Relaxed structures: Pm-3m LuMg(111) on P42/mnm GeO2(101)

2 cells of LuMg(111) on 2 of GeO2(101), with [10-1] along [10-1]; the film is strained by +0.2% and −3.2% in the plane and +0.7% along its normal. The learned potential PET-MAD placed the film on the substrate, for up to three pairs of terminations. DFT then relaxed up to 6 Å on each side of the interface, with the rest of the substrate held and the rest of the film rigid, and the same atoms of each slab alone.

The interface (32 Ge, 12 Lu, 12 Mg and 64 O atoms), relaxed in r2SCAN+rVV10:
120
Lattice="0 5.2558 0 -8.7991 0 0 0 0 44.8" pbc="T T F"
O -8.069 1.678 6.683
O -3.669 1.678 6.683
O -7.333 4.305 6.684
O -2.934 4.305 6.684
Ge -8.42 0.202 7.556
Ge -4.02 0.202 7.556
Ge -6.985 2.829 7.555
Ge -2.585 2.829 7.555
O -5.823 1.628 8.239
O -1.423 1.628 8.239
O -5.18 4.257 8.244
O -0.781 4.257 8.244
O -7.878 0.387 9.28
O -3.478 0.387 9.28
O -7.521 3.014 9.28
O -3.121 3.014 9.28
Ge -6.556 1.548 9.968
Ge -2.156 1.548 9.968
Ge -4.444 4.176 9.97
Ge -0.044 4.176 9.97
O -5.72 0.058 10.718
O -1.32 0.058 10.718
O -5.28 2.686 10.719
O -0.88 2.686 10.719
O -7.451 1.473 11.638
O -3.052 1.473 11.638
O -7.947 4.1 11.638
O -3.547 4.1 11.638
Ge -4.4 2.609 12.379
Ge 0 2.609 12.379
Ge -6.599 5.237 12.379
Ge -2.2 5.237 12.379
O -5.255 1.106 13.114
O -0.856 1.106 13.114
O -5.744 3.734 13.114
O -1.344 3.734 13.114
O -7.943 2.539 14.05
O -3.544 2.539 14.05
O -7.455 5.167 14.05
O -3.055 5.167 14.05
Ge -4.4 1.036 14.786
Ge 0 1.036 14.786
Ge -6.599 3.664 14.786
Ge -2.2 3.664 14.786
O -5.744 2.161 15.521
O -1.344 2.161 15.521
O -5.255 4.789 15.521
O -0.856 4.789 15.521
O -7.943 0.966 16.457
O -3.544 0.966 16.457
O -7.455 3.594 16.457
O -3.055 3.594 16.457
Ge -6.599 2.091 17.192
Ge -2.2 2.091 17.192
Ge -4.4 4.719 17.192
Ge 0 4.719 17.192
O -5.744 0.588 17.928
O -1.344 0.588 17.928
O -5.255 3.216 17.928
O -0.856 3.216 17.928
O -7.455 2.021 18.864
O -3.055 2.021 18.864
O -7.943 4.649 18.864
O -3.544 4.649 18.864
Ge -6.599 0.518 19.599
Ge -2.2 0.518 19.599
Ge -4.4 3.146 19.599
Ge 0 3.146 19.599
O -5.276 1.647 20.348
O -0.85 1.648 20.324
O -1.34 4.275 20.328
O -5.723 4.281 20.354
O -7.433 0.442 21.313
O -3.079 0.435 21.254
O -7.907 3.086 21.26
O -3.574 3.059 21.282
Ge -4.471 1.541 22.037
Ge -8.774 1.608 21.955
Ge -6.511 4.163 22.044
Ge -2.239 4.187 21.955
O -0.905 0.138 22.712
O -1.264 2.774 22.7
O -5.796 2.632 22.832
O -5.242 0.03 22.853
O -3.507 1.518 23.594
O -8.05 1.543 23.735
O -7.448 4.101 23.695
O -2.962 4.122 23.681
Ge -8.714 5.196 24.198
Ge -2.208 2.557 24.334
Ge -6.721 2.511 24.647
Ge -4.193 5.218 24.592
O -5.275 3.332 25.445
O -6.311 0.992 25.586
O -0.853 5.111 25.631
O -7.789 3.186 26.009
Mg -6.4 4.571 26.597
Mg -1.942 1.142 26.699
Lu -4.996 1.932 27.094
Lu -0.405 3.811 27.352
Mg -3.523 4.368 28.602
Mg -7.911 1.271 28.726
Lu -2.085 1.651 29.699
Lu -6.435 4.068 29.8
Mg -5.015 1.481 30.666
Mg -0.627 4.242 30.709
Lu -7.971 1.55 31.873
Lu -3.572 4.178 31.873
Mg -2.105 1.55 32.951
Mg -6.505 4.178 32.951
Lu -5.062 1.549 33.968
Lu -0.662 4.177 33.968
Mg -8.013 1.551 35.078
Mg -3.613 4.179 35.078
Lu -2.166 1.552 36.206
Lu -6.565 4.179 36.206
Mg -5.123 1.551 37.135
Mg -0.724 4.179 37.135
Lu -8.076 1.551 38.211
Lu -3.676 4.179 38.211

The strained slab of Pm-3m LuMg(111) alone (12 Lu and 12 Mg atoms), relaxed in r2SCAN+rVV10:
24
Lattice="0 5.2558 0 -8.7991 0 0 0 0 25.6" pbc="T T F"
Mg -2.015 1.549 6.968
Mg -6.415 4.177 6.968
Lu -4.997 1.549 8.136
Lu -0.598 4.177 8.136
Mg -7.944 1.549 8.844
Mg -3.545 4.177 8.844
Lu -2.093 1.55 10.037
Lu -6.493 4.178 10.037
Mg -5.05 1.549 11.21
Mg -0.65 4.177 11.21
Lu -8.007 1.549 12.221
Lu -3.608 4.176 12.221
Mg -2.141 1.549 13.299
Mg -6.541 4.176 13.299
Lu -5.098 1.548 14.316
Lu -0.698 4.176 14.316
Mg -8.049 1.55 15.425
Mg -3.649 4.178 15.425
Lu -2.202 1.551 16.554
Lu -6.601 4.178 16.554
Mg -5.159 1.55 17.483
Mg -0.76 4.178 17.483
Lu -8.112 1.55 18.559
Lu -3.712 4.178 18.559

The interface (32 Ge, 12 Lu, 12 Mg and 64 O atoms), relaxed in r2SCAN+rVV10:
120
Lattice="0 5.2558 0 -8.7991 0 0 0 0 44.8" pbc="T T F"
O -8.069 1.678 6.543
O -3.669 1.678 6.543
O -7.333 4.305 6.545
O -2.934 4.305 6.545
Ge -8.42 0.202 7.416
Ge -4.02 0.202 7.416
Ge -6.985 2.829 7.416
Ge -2.585 2.829 7.416
O -5.823 1.628 8.099
O -1.423 1.628 8.099
O -5.18 4.257 8.105
O -0.781 4.257 8.105
O -7.878 0.387 9.141
O -3.478 0.387 9.141
O -7.521 3.014 9.141
O -3.121 3.014 9.141
Ge -6.556 1.548 9.828
Ge -2.156 1.548 9.828
Ge -4.444 4.176 9.83
Ge -0.044 4.176 9.83
O -5.72 0.058 10.578
O -1.32 0.058 10.578
O -5.28 2.686 10.579
O -0.88 2.686 10.579
O -7.451 1.473 11.499
O -3.052 1.473 11.499
O -7.947 4.1 11.498
O -3.547 4.1 11.498
Ge -4.4 2.609 12.239
Ge 0 2.609 12.239
Ge -6.599 5.237 12.239
Ge -2.2 5.237 12.239
O -5.255 1.106 12.974
O -0.856 1.106 12.974
O -5.744 3.734 12.974
O -1.344 3.734 12.974
O -7.943 2.539 13.911
O -3.544 2.539 13.911
O -7.455 5.167 13.911
O -3.055 5.167 13.911
Ge -4.4 1.036 14.646
Ge 0 1.036 14.646
Ge -6.599 3.664 14.646
Ge -2.2 3.664 14.646
O -5.744 2.161 15.381
O -1.344 2.161 15.381
O -5.255 4.789 15.381
O -0.856 4.789 15.381
O -7.943 0.966 16.318
O -3.544 0.966 16.318
O -7.455 3.594 16.318
O -3.055 3.594 16.318
Ge -6.599 2.091 17.053
Ge -2.2 2.091 17.053
Ge -4.4 4.719 17.053
Ge 0 4.719 17.053
O -5.744 0.588 17.788
O -1.344 0.588 17.788
O -5.255 3.216 17.788
O -0.856 3.216 17.788
O -7.455 2.021 18.724
O -3.055 2.021 18.724
O -7.943 4.649 18.724
O -3.544 4.649 18.724
Ge -6.599 0.518 19.46
Ge -2.2 0.518 19.46
Ge -4.4 3.146 19.46
Ge 0 3.146 19.46
O -0.849 1.637 20.189
O -5.277 1.66 20.212
O -5.732 4.283 20.212
O -1.337 4.278 20.182
O -7.451 0.439 21.126
O -3.078 0.445 21.115
O -7.943 3.076 21.133
O -3.551 3.084 21.132
Ge -2.182 4.216 21.824
Ge -8.794 1.554 21.864
Ge -4.435 1.593 21.87
Ge -6.603 4.197 21.883
O -1.38 2.681 22.541
O -0.903 0.08 22.636
O -5.269 0.088 22.662
O -5.7 2.76 22.696
O -3.51 1.468 23.485
O -7.948 1.55 23.477
O -3.025 4.144 23.531
O -7.452 4.234 23.548
Ge -2.255 2.611 24.18
Ge -4.33 5.198 24.266
Ge -6.772 2.619 24.361
Ge -0.045 5.15 24.375
O -0.843 3.437 24.986
O -5.334 0.956 25.369
O -4.423 3.915 25.601
O -2.491 1.696 25.734
Lu -0.535 1.962 26.468
Mg -4.193 2.154 26.644
Lu -6.092 4.693 26.679
Mg -8.725 4.616 28.209
Lu -3.054 4.726 28.912
Lu -7.02 2.037 28.958
Mg -1.31 2.085 29.79
Mg -5.915 4.678 30.078
Lu -4.291 2.072 30.899
Lu -0.059 4.721 31.159
Mg -7.349 2.082 32.122
Mg -2.95 4.709 32.122
Lu -1.483 2.082 33.2
Lu -5.883 4.709 33.2
Mg -4.441 2.082 34.157
Mg -0.042 4.71 34.157
Lu -7.394 2.082 35.343
Lu -2.994 4.71 35.343
Mg -1.533 2.077 36.535
Mg -5.933 4.705 36.535
Lu -4.491 2.078 37.236
Lu -0.092 4.706 37.236
Mg -7.465 2.081 38.364
Mg -3.066 4.709 38.364

The strained slab of Pm-3m LuMg(111) alone (12 Lu and 12 Mg atoms), relaxed in r2SCAN+rVV10:
24
Lattice="0 5.2558 0 -8.7991 0 0 0 0 25.6" pbc="T T F"
Lu -1.364 2.125 7.052
Lu -5.795 4.751 7.055
Mg -4.315 2.123 8.031
Mg -8.723 4.752 8.059
Lu -7.276 2.124 9.046
Lu -2.891 4.751 9.046
Mg -1.438 2.122 10.192
Mg -5.844 4.751 10.198
Lu -4.39 2.122 11.236
Lu -8.792 4.75 11.244
Mg -7.35 2.121 12.327
Mg -2.951 4.749 12.327
Lu -1.484 2.121 13.406
Lu -5.884 4.749 13.406
Mg -4.442 2.122 14.363
Mg -0.043 4.749 14.363
Lu -7.394 2.121 15.549
Lu -2.995 4.749 15.549
Mg -1.534 2.116 16.74
Mg -5.934 4.744 16.74
Lu -4.492 2.117 17.442
Lu -0.093 4.745 17.442
Mg -7.466 2.12 18.57
Mg -3.067 4.748 18.57
